Relaxed point defects in Mo2Mg4O9 (P-3c1)

Each is one defect in a periodic cell, named by the atoms that it adds and removes. Nearby atoms may have rearranged, and its site needn't be the most stable one. Unless it was free, the lattice is the bulk crystal's, which may come from another functional.

O in place of one Mo atom (Mg32Mo15O73, charge -2), loosely relaxed in r2SCAN+rVV10:
120
Lattice="10.3138 0 0 5.1569 8.932 0 0 0 13.5069" pbc="T T T"
Mg 7.709 7.369 0.244
Mg 5.175 3.041 0.288
Mg 12.984 7.444 0.338
Mg 10.336 2.857 0.374
O 1.108 1.309 1.001
O 3.503 0.066 1.077
O 6.084 1.333 1.128
O 8.392 2.954 1.111
O 6.136 4.626 1.132
O 3.602 5.782 1.103
O 5.89 7.462 1.075
O 8.653 0.16 1.189
O 3.358 2.948 1.152
O 11.235 4.586 1.24
O 8.771 5.871 1.191
O 11.047 7.46 1.157
Mo 5.088 0.007 1.927
Mo 2.592 4.477 2.082
Mo 7.812 4.464 2.1
Mo 5.219 8.858 2.218
Mg 2.578 1.506 2.443
Mg 5.256 5.884 2.433
Mg 7.719 1.452 2.49
Mg 10.361 5.996 2.626
O 9.97 1.786 2.757
O 1.574 0.012 3.224
O 4.501 7.456 3.172
O 4.476 1.265 3.296
O 6.931 3.049 3.339
O 4.218 4.477 3.346
O 7.032 5.874 3.329
O 12.248 6.022 3.309
O 11.775 8.877 3.33
O 1.953 3.067 3.399
O 9.42 4.408 3.367
O 9.606 7.697 3.38
O 9.204 0.949 3.736
Mg 5.139 2.954 4.226
Mg 13.208 7.558 4.173
Mg 7.655 7.574 4.325
Mg 10.455 2.831 4.379
Mo 7.783 4.465 4.661
Mo 12.914 4.562 4.654
Mo 10.655 8.844 4.951
O 11.293 4.487 5.445
O 8.709 3.103 5.585
O 3.598 3.213 5.611
O 6.126 4.32 5.57
O 8.522 5.897 5.557
O 13.674 6.074 5.571
O 12.745 8.788 5.595
O 8.882 8.867 5.58
O 5.807 1.607 5.66
O 10.953 7.258 5.664
O 6.376 7.413 5.729
O 11.193 1.809 5.778
Mg 2.636 1.503 6.303
Mg 5.221 6.074 6.339
Mg 7.765 1.561 6.44
Mg 10.217 5.737 6.592
Mg 12.828 7.385 7.031
Mg 10.321 2.777 7.149
Mg 5.131 3.031 7.051
Mg 7.711 7.41 7.065
O 9.239 1.249 7.899
O 4.152 1.357 7.947
O 7.004 2.898 7.94
O 11.884 5.804 7.939
O 4.377 7.393 7.919
O 9.414 4.477 7.973
O 4.213 4.603 7.974
O 6.799 5.77 8.016
O 9.509 7.369 7.999
O 6.723 0.021 8.076
O 1.642 0.081 8.063
O 1.826 2.989 8.062
Mo 5.147 8.866 8.823
Mo 7.712 4.416 8.874
Mo 12.876 4.453 8.885
Mo 10.24 8.905 8.881
Mg 5.106 5.911 9.247
Mg 7.701 1.433 9.277
Mg 2.528 1.494 9.287
Mg 10.302 5.933 9.297
O 11.012 1.448 10.112
O 3.493 0.004 10.179
O 5.917 1.382 10.162
O 3.363 3.041 10.186
O 8.493 3.019 10.177
O 6.091 4.416 10.151
O 11.266 4.502 10.204
O 8.545 5.808 10.161
O 13.648 5.883 10.16
O 5.879 7.441 10.155
O 11.061 7.498 10.205
O 13.864 8.91 10.161
Mg 5.13 2.946 11.029
Mg 7.703 7.397 10.964
Mg 10.28 2.992 11.05
Mg 12.872 7.448 11.051
Mo 0.017 0.004 11.409
Mo 7.706 4.435 11.441
Mo 12.887 4.469 11.447
Mo 10.296 8.909 11.445
O 6.84 8.788 12.232
O 9.597 1.507 12.346
O 4.255 4.338 12.32
O 7.005 5.975 12.329
O 4.427 1.5 12.365
O 6.757 3.063 12.355
O 11.902 3.128 12.36
O 9.361 4.316 12.36
O 12.175 5.985 12.398
O 9.34 7.532 12.357
O 14.488 7.589 12.363
O 11.961 8.802 12.356
Mg 2.548 1.52 13.165
Mg 7.786 1.459 13.219
Mg 10.31 5.908 13.243
Mg 5.145 5.984 13.194

O in place of one Mo atom (Mg32Mo15O73, charge -4), loosely relaxed in r2SCAN+rVV10:
120
Lattice="10.3138 0 0 5.1569 8.932 0 0 0 13.5069" pbc="T T T"
Mg 5.149 2.979 0.297
Mg 10.289 2.952 0.314
Mg 7.698 7.477 0.313
Mg 12.919 7.455 0.305
O 3.496 0.172 1.097
O 8.607 0.155 1.059
O 0.967 1.393 1.054
O 6.068 1.373 1.134
O 3.293 2.983 1.143
O 8.4 2.959 1.107
O 6.06 4.588 1.14
O 3.519 5.819 1.127
O 5.855 7.385 1.068
O 11.201 4.621 1.182
O 8.687 5.848 1.182
O 11.014 7.394 1.191
Mo 7.735 4.473 2.085
Mo 12.87 4.477 2.089
Mo 10.295 8.907 2.081
Mo 10.298 0.001 2.162
Mg 2.555 1.498 2.411
Mg 7.721 1.471 2.416
Mg 5.156 5.965 2.432
Mg 10.288 5.959 2.571
O 9.536 1.36 3.147
O 1.535 0.007 3.153
O 14.674 7.598 3.17
O 6.741 0.031 3.334
O 4.32 1.38 3.326
O 1.778 3.061 3.341
O 6.945 3.051 3.334
O 9.38 4.339 3.32
O 4.189 4.474 3.348
O 6.896 5.832 3.341
O 9.33 7.568 3.326
O 12.127 5.937 3.364
Mg 10.302 2.791 4.227
Mg 5.155 2.955 4.229
Mg 7.479 7.556 4.278
Mg 13.062 7.577 4.275
Mo 10.271 8.864 4.649
Mo 7.785 4.467 4.653
Mo 12.862 4.488 4.654
O 8.61 5.848 5.485
O 11.07 7.462 5.475
O 5.77 1.485 5.584
O 8.713 3.041 5.569
O 3.553 3.14 5.588
O 6.125 4.228 5.586
O 11.237 4.391 5.556
O 13.621 5.956 5.565
O 8.602 8.837 5.573
O 10.576 0.591 5.667
O 11.233 1.868 5.699
O 6.359 7.165 5.733
O 13.353 8.715 5.736
Mg 7.731 1.47 6.355
Mg 5.158 5.926 6.387
Mg 2.658 1.503 6.484
Mg 10.32 5.93 6.516
Mg 5.185 2.97 7.02
Mg 10.299 2.998 7.05
Mg 7.689 7.48 7.041
Mg 12.956 7.452 7.067
O 4.2 1.385 7.947
O 7.049 2.909 7.923
O 4.274 4.618 7.923
O 9.436 4.592 7.923
O 11.954 5.872 7.925
O 9.567 7.403 7.916
O 6.787 0.086 8.034
O 1.707 0.178 7.981
O 9.384 1.413 8.001
O 1.889 2.989 7.983
O 6.847 5.818 8.034
O 4.484 7.414 7.966
Mo 0.013 0.017 8.806
Mo 7.742 4.445 8.859
Mo 2.595 4.484 8.853
Mo 10.305 8.918 8.863
Mg 10.311 5.943 9.242
Mg 2.597 1.492 9.287
Mg 7.733 1.485 9.263
Mg 5.175 5.95 9.263
O 0.836 1.411 10.148
O 5.955 1.41 10.15
O 3.411 3.078 10.138
O 6.104 4.423 10.138
O 11.278 4.478 10.136
O 3.405 5.871 10.139
O 5.992 7.527 10.126
O 13.836 8.909 10.117
O 8.554 3.057 10.153
O 8.598 5.822 10.172
O 11.076 7.493 10.163
O 8.693 8.907 10.152
Mg 5.155 2.969 11.029
Mg 10.319 2.98 11.018
Mg 7.747 7.416 11.019
Mg 12.881 7.438 11.006
Mo 5.154 0.002 11.428
Mo 2.583 4.469 11.42
Mo 7.723 4.454 11.427
Mo 15.463 8.924 11.384
O 4.411 1.508 12.317
O 9.588 1.503 12.279
O 6.778 3.06 12.327
O 11.943 3.103 12.321
O 4.254 4.329 12.334
O 7.024 5.963 12.324
O 12.171 5.976 12.338
O 14.507 7.54 12.288
O 6.821 8.772 12.295
O 11.968 8.77 12.33
O 9.407 4.307 12.359
O 9.354 7.549 12.357
Mg 2.528 1.47 13.215
Mg 7.745 1.464 13.22
Mg 10.298 5.944 13.238
Mg 5.159 5.982 13.224

O in place of one Mo atom (Mg32Mo15O73, charge -3, atomic moments summing to 0.9 μB), loosely relaxed in r2SCAN+rVV10:
120
Lattice="10.3138 0 0 5.1569 8.932 0 0 0 13.5069" pbc="T T T"
Mg 10.285 2.944 0.326
Mg 5.146 2.976 0.306
Mg 7.701 7.486 0.326
Mg 12.926 7.458 0.314
O 3.505 0.179 1.096
O 8.628 0.164 1.056
O 0.965 1.378 1.051
O 6.077 1.377 1.132
O 3.286 2.982 1.14
O 8.394 2.963 1.103
O 6.057 4.59 1.138
O 3.522 5.814 1.127
O 5.847 7.396 1.065
O 11.199 4.614 1.189
O 8.687 5.853 1.189
O 11.023 7.395 1.199
Mo 7.732 4.479 2.08
Mo 12.867 4.476 2.083
Mo 10.306 8.913 2.079
Mo 10.301 0.001 2.177
Mg 2.559 1.492 2.421
Mg 7.73 1.477 2.427
Mg 5.152 5.965 2.442
Mg 10.29 5.959 2.583
O 9.545 1.363 3.146
O 6.696 8.929 3.147
O 14.668 7.6 3.16
O 6.741 0.045 3.343
O 4.331 1.375 3.33
O 6.95 3.064 3.34
O 9.377 4.334 3.32
O 6.888 5.824 3.349
O 9.338 7.571 3.329
O 1.792 3.06 3.354
O 4.177 4.461 3.351
O 12.13 5.937 3.37
Mg 10.304 2.789 4.225
Mg 5.157 2.954 4.231
Mg 7.496 7.552 4.263
Mg 13.069 7.592 4.276
Mo 7.782 4.472 4.656
Mo 12.867 4.495 4.656
Mo 10.279 8.867 4.653
O 8.613 5.855 5.478
O 11.097 7.467 5.476
O 5.766 1.491 5.593
O 8.708 3.041 5.572
O 3.542 3.135 5.594
O 6.121 4.237 5.595
O 11.234 4.34 5.555
O 13.621 5.958 5.566
O 8.611 8.835 5.573
O 10.527 0.427 5.686
O 11.163 1.732 5.696
O 6.353 7.217 5.726
O 13.403 8.747 5.736
Mg 7.707 1.485 6.357
Mg 5.166 5.945 6.378
Mg 2.65 1.498 6.475
Mg 10.336 5.92 6.499
Mg 5.172 2.972 7.014
Mg 10.287 2.979 7.042
Mg 7.702 7.484 7.04
Mg 12.957 7.468 7.061
O 4.194 1.382 7.947
O 7.045 2.92 7.93
O 4.266 4.626 7.925
O 9.427 4.591 7.919
O 11.955 5.864 7.913
O 9.575 7.408 7.913
O 6.782 0.089 8.036
O 1.702 0.176 7.976
O 9.378 1.406 7.996
O 1.877 2.994 7.967
O 6.852 5.818 8.032
O 4.483 7.415 7.967
Mo 0.013 0.013 8.81
Mo 2.595 4.475 8.846
Mo 7.74 4.447 8.857
Mo 10.304 8.921 8.859
Mg 10.312 5.947 9.24
Mg 2.587 1.49 9.282
Mg 7.736 1.482 9.265
Mg 5.172 5.96 9.265
O 0.829 1.411 10.147
O 5.955 1.409 10.148
O 3.405 3.075 10.131
O 8.555 3.062 10.147
O 6.107 4.439 10.138
O 11.286 4.486 10.131
O 13.701 5.879 10.129
O 5.991 7.531 10.128
O 8.695 8.913 10.146
O 13.841 8.914 10.121
O 8.59 5.826 10.165
O 11.076 7.499 10.161
Mg 5.154 2.972 11.017
Mg 10.323 2.984 11.012
Mg 7.747 7.423 11.016
Mg 12.879 7.443 11.006
Mo 5.153 0.003 11.43
Mo 2.585 4.471 11.418
Mo 7.728 4.455 11.428
Mo 15.467 8.928 11.394
O 4.414 1.515 12.312
O 9.591 1.511 12.284
O 6.782 3.069 12.319
O 11.944 3.113 12.318
O 4.25 4.338 12.322
O 7.031 5.963 12.32
O 12.175 5.975 12.341
O 14.508 7.541 12.291
O 6.824 8.775 12.302
O 11.966 8.774 12.328
O 9.401 4.314 12.358
O 9.358 7.556 12.358
Mg 2.533 1.476 13.214
Mg 7.747 1.465 13.22
Mg 5.164 5.985 13.225
Mg 10.305 5.95 13.248

One Mg vacancy (Mg71Mo36O162, charge -2), relaxed in r2SCAN+rVV10:
269
Lattice="-15.4707 0 0 -7.7354 -13.398 0 -7.7354 4.466 13.5069" pbc="T T T"
Mg -18.066 -10.421 0.285
Mg -12.871 -10.39 0.299
Mg -15.472 -5.956 0.286
Mg -10.308 -5.97 0.286
Mg -5.142 -5.991 0.299
Mg -12.933 -1.486 0.299
Mg -7.737 -1.49 0.286
Mg -2.571 -1.477 0.285
O -11.987 -8.74 1.144
O -19.625 -7.582 1.143
O -14.804 -1.546 1.143
O -22.18 -12.165 1.209
O -17.093 -12.034 1.164
O -11.967 -12.033 1.18
O -19.906 -10.466 1.162
O -14.755 -10.442 1.171
O -9.76 -10.44 1.21
O -17.127 -8.804 1.172
O -6.741 -8.661 1.21
O -14.524 -7.558 1.169
O -9.348 -7.542 1.163
O -17.334 -5.975 1.17
O -12.179 -5.964 1.171
O -7.017 -5.953 1.18
O -14.558 -4.333 1.169
O -9.398 -4.322 1.165
O -4.245 -4.334 1.172
O -17.112 -3.099 1.171
O -11.946 -3.091 1.172
O -6.78 -3.086 1.171
O -9.597 -1.52 1.171
O -4.454 -1.513 1.165
O -11.962 0.119 1.18
O -6.833 0.137 1.171
O -1.69 0.141 1.162
Mo -20.658 -8.953 2.061
Mo -15.473 -8.929 2.087
Mo -10.283 -8.949 2.062
Mo -18.047 -4.468 2.087
Mo -12.897 -4.469 2.087
Mo -7.733 -4.458 2.088
Mo -15.475 0.034 2.062
Mo -10.309 -0.01 2.088
Mo -5.169 -0.002 2.088
Mg -20.612 -11.94 2.525
Mg -15.478 -11.906 2.499
Mg -10.349 -11.911 2.525
Mg -18.07 -7.452 2.493
Mg -12.878 -7.457 2.493
Mg -7.72 -7.416 2.526
Mg -15.469 -2.957 2.493
Mg -10.316 -2.986 2.499
Mg -5.152 -2.976 2.499
O -24.054 -12.002 3.378
O -18.841 -12 3.379
O -13.714 -12.005 3.384
O -21.416 -10.365 3.378
O -16.288 -10.33 3.376
O -11.176 -10.313 3.395
O -19.04 -8.912 3.396
O -13.867 -8.926 3.378
O -8.682 -8.899 3.379
O -11.128 -7.567 3.395
O -21.393 -7.498 3.395
O -16.288 -7.531 3.372
O -18.847 -5.861 3.378
O -13.7 -5.875 3.372
O -8.553 -5.851 3.379
O -16.428 -4.46 3.373
O -11.276 -4.476 3.376
O -6.119 -4.454 3.384
O -18.852 -3.062 3.376
O -13.703 -3.081 3.378
O -8.545 -3.065 3.379
O -16.25 -1.387 3.395
O -11.113 -1.409 3.384
O -5.969 -1.402 3.378
O -13.847 -0.056 3.394
O -8.696 -0.002 3.378
O -3.552 -0.016 3.379
Mg -23.207 -10.422 4.21
Mg -15.472 -5.955 4.247
Mg -18.066 -10.408 4.255
Mg -12.914 -10.414 4.266
Mg -10.319 -5.977 4.255
Mg -20.611 -5.943 4.267
Mg -18.031 -1.483 4.255
Mg -12.891 -1.511 4.266
Mg -7.737 -1.49 4.257
Mo -10.312 -8.952 4.653
Mo -20.647 -8.926 4.654
Mo -15.481 -8.929 4.66
Mo -18.042 -4.461 4.66
Mo -12.893 -4.477 4.66
Mo -7.737 -4.466 4.664
Mo -15.458 0.011 4.653
Mo -10.314 -0.002 4.664
Mo -5.16 -0.002 4.664
O -24.826 -10.323 5.561
O -19.665 -10.293 5.591
O -14.523 -10.298 5.575
O -22.313 -9.07 5.561
O -17.14 -9.064 5.581
O -11.979 -9.081 5.603
O -19.925 -7.418 5.603
O -14.767 -7.419 5.58
O -9.62 -7.418 5.591
O -22.257 -5.833 5.584
O -17.092 -5.834 5.58
O -11.946 -5.846 5.581
O -19.707 -4.606 5.576
O -14.557 -4.614 5.58
O -9.402 -4.607 5.579
O -17.33 -2.956 5.58
O -12.186 -2.962 5.575
O -7.028 -2.953 5.586
O -19.676 -1.373 5.579
O -14.512 -1.368 5.602
O -9.359 -1.372 5.585
O -17.132 -0.156 5.591
O -11.974 -0.14 5.584
O -6.825 -0.144 5.585
O -14.749 1.526 5.561
O -9.604 1.511 5.58
O -4.451 1.505 5.584
Mg -12.892 -7.46 6.459
Mg -23.223 -7.445 6.452
Mg -18.064 -7.438 6.459
Mg -20.621 -2.983 6.456
Mg -15.459 -2.97 6.459
Mg -10.323 -2.983 6.456
Mg -18.043 1.475 6.452
Mg -12.887 1.502 6.452
Mg -7.737 1.497 6.457
Mg -23.208 -10.422 7.022
Mg -18.043 -10.42 7.045
Mg -12.882 -10.412 7.048
Mg -20.626 -5.971 7.048
Mg -15.472 -5.955 7.042
Mg -10.321 -5.949 7.045
Mg -18.053 -1.497 7.045
Mg -12.908 -1.485 7.048
Mg -7.737 -1.49 7.044
O -26.482 -10.446 7.922
O -21.345 -10.445 7.919
O -16.16 -10.445 7.887
O -24.119 -8.797 7.919
O -18.969 -8.8 7.934
O -13.791 -8.79 7.918
O -21.591 -7.574 7.922
O -16.435 -7.555 7.918
O -11.259 -7.562 7.933
O -23.918 -5.979 7.925
O -18.767 -5.994 7.918
O -13.605 -5.99 7.918
O -21.545 -4.33 7.914
O -16.376 -4.322 7.918
O -11.239 -4.306 7.888
O -19.016 -3.115 7.888
O -13.857 -3.083 7.918
O -8.688 -3.098 7.919
O -21.339 -1.51 7.919
O -16.187 -1.505 7.933
O -11.027 -1.509 7.914
O -18.964 0.139 7.925
O -8.653 0.139 7.919
O -13.814 0.153 7.921
O -16.423 1.375 7.919
O -11.269 1.37 7.925
O -6.108 1.37 7.915
Mo -25.782 -8.929 8.846
Mo -20.627 -8.939 8.846
Mo -15.466 -8.913 8.828
Mo -23.202 -4.468 8.839
Mo -18.036 -4.481 8.829
Mo -12.913 -4.472 8.828
Mo -20.631 0.004 8.839
Mo -15.478 0 8.845
Mo -10.318 -0.006 8.839
Mg -23.199 -7.449 9.249
Mg -20.615 -2.978 9.237
Mg -10.321 -2.991 9.237
Mg -18.05 1.497 9.249
Mg -12.902 1.483 9.249
Mg -7.744 1.499 9.237
Mg -18.046 -7.46 9.262
Mg -12.882 -7.433 9.262
Mg -15.488 -2.974 9.262
O -17.093 -9.018 10.063
O -27.404 -8.94 10.127
O -22.238 -8.935 10.132
O -24.961 -7.54 10.135
O -19.826 -7.529 10.127
O -14.649 -7.528 10.119
O -22.392 -5.867 10.124
O -17.245 -5.882 10.119
O -12.009 -5.828 10.063
O -24.809 -4.461 10.122
O -19.657 -4.463 10.102
O -14.522 -4.456 10.119
O -22.393 -3.064 10.121
O -12.085 -3.078 10.102
O -17.313 -3.02 10.063
O -19.834 -1.392 10.122
O -14.657 -1.398 10.127
O -9.508 -1.408 10.121
O -22.251 0.003 10.121
O -17.091 0.017 10.135
O -11.935 -0.008 10.124
O -19.825 1.405 10.124
O -14.669 1.394 10.132
O -9.508 1.383 10.122
O -17.243 3.072 10.131
O -12.099 3.053 10.135
O -6.937 3.071 10.102
Mg -25.768 -5.948 11.005
Mg -20.616 -5.946 11.004
Mg -23.208 -1.49 10.999
Mg -18.067 -1.478 11.005
Mg -12.892 -1.506 11.004
Mg -20.644 2.983 11.004
Mg -15.472 2.976 11.008
Mg -10.317 2.957 11.005
Mg -15.472 -5.955 11.108
Mo -25.796 -8.928 11.421
Mo -20.619 -8.927 11.421
Mo -15.493 -8.936 11.405
Mo -23.199 -4.464 11.411
Mo -12.88 -4.484 11.405
Mo -18.042 -4.448 11.405
Mo -20.635 0.005 11.411
Mo -15.471 -0.013 11.421
Mo -10.317 -0.009 11.411
O -16.281 -7.506 12.199
O -13.724 -5.881 12.199
O -16.411 -4.48 12.199
O -29.292 -9.095 12.337
O -24.128 -9.079 12.341
O -18.962 -9.06 12.327
O -26.509 -7.426 12.327
O -21.339 -7.417 12.335
O -24.151 -5.838 12.33
O -19.016 -5.815 12.338
O -26.667 -4.605 12.33
O -21.543 -4.599 12.326
O -23.914 -2.955 12.332
O -13.578 -2.957 12.338
O -18.779 -2.928 12.33
O -21.585 -1.369 12.332
O -16.415 -1.381 12.327
O -11.261 -1.376 12.326
O -24.124 -0.145 12.332
O -18.97 -0.133 12.329
O -13.804 -0.144 12.335
O -21.347 1.506 12.326
O -16.175 1.507 12.341
O -11.031 1.502 12.329
O -19.008 3.091 12.334
O -13.849 3.102 12.342
O -8.705 3.065 12.33
Mg -28.435 -7.423 13.239
Mg -23.202 -7.444 13.213
Mg -17.997 -7.394 13.239
Mg -15.455 -3.051 13.239
Mg -25.792 -2.993 13.216
Mg -20.613 -2.976 13.216
Mg -23.217 1.501 13.216
Mg -18.053 1.491 13.214
Mg -12.896 1.483 13.213
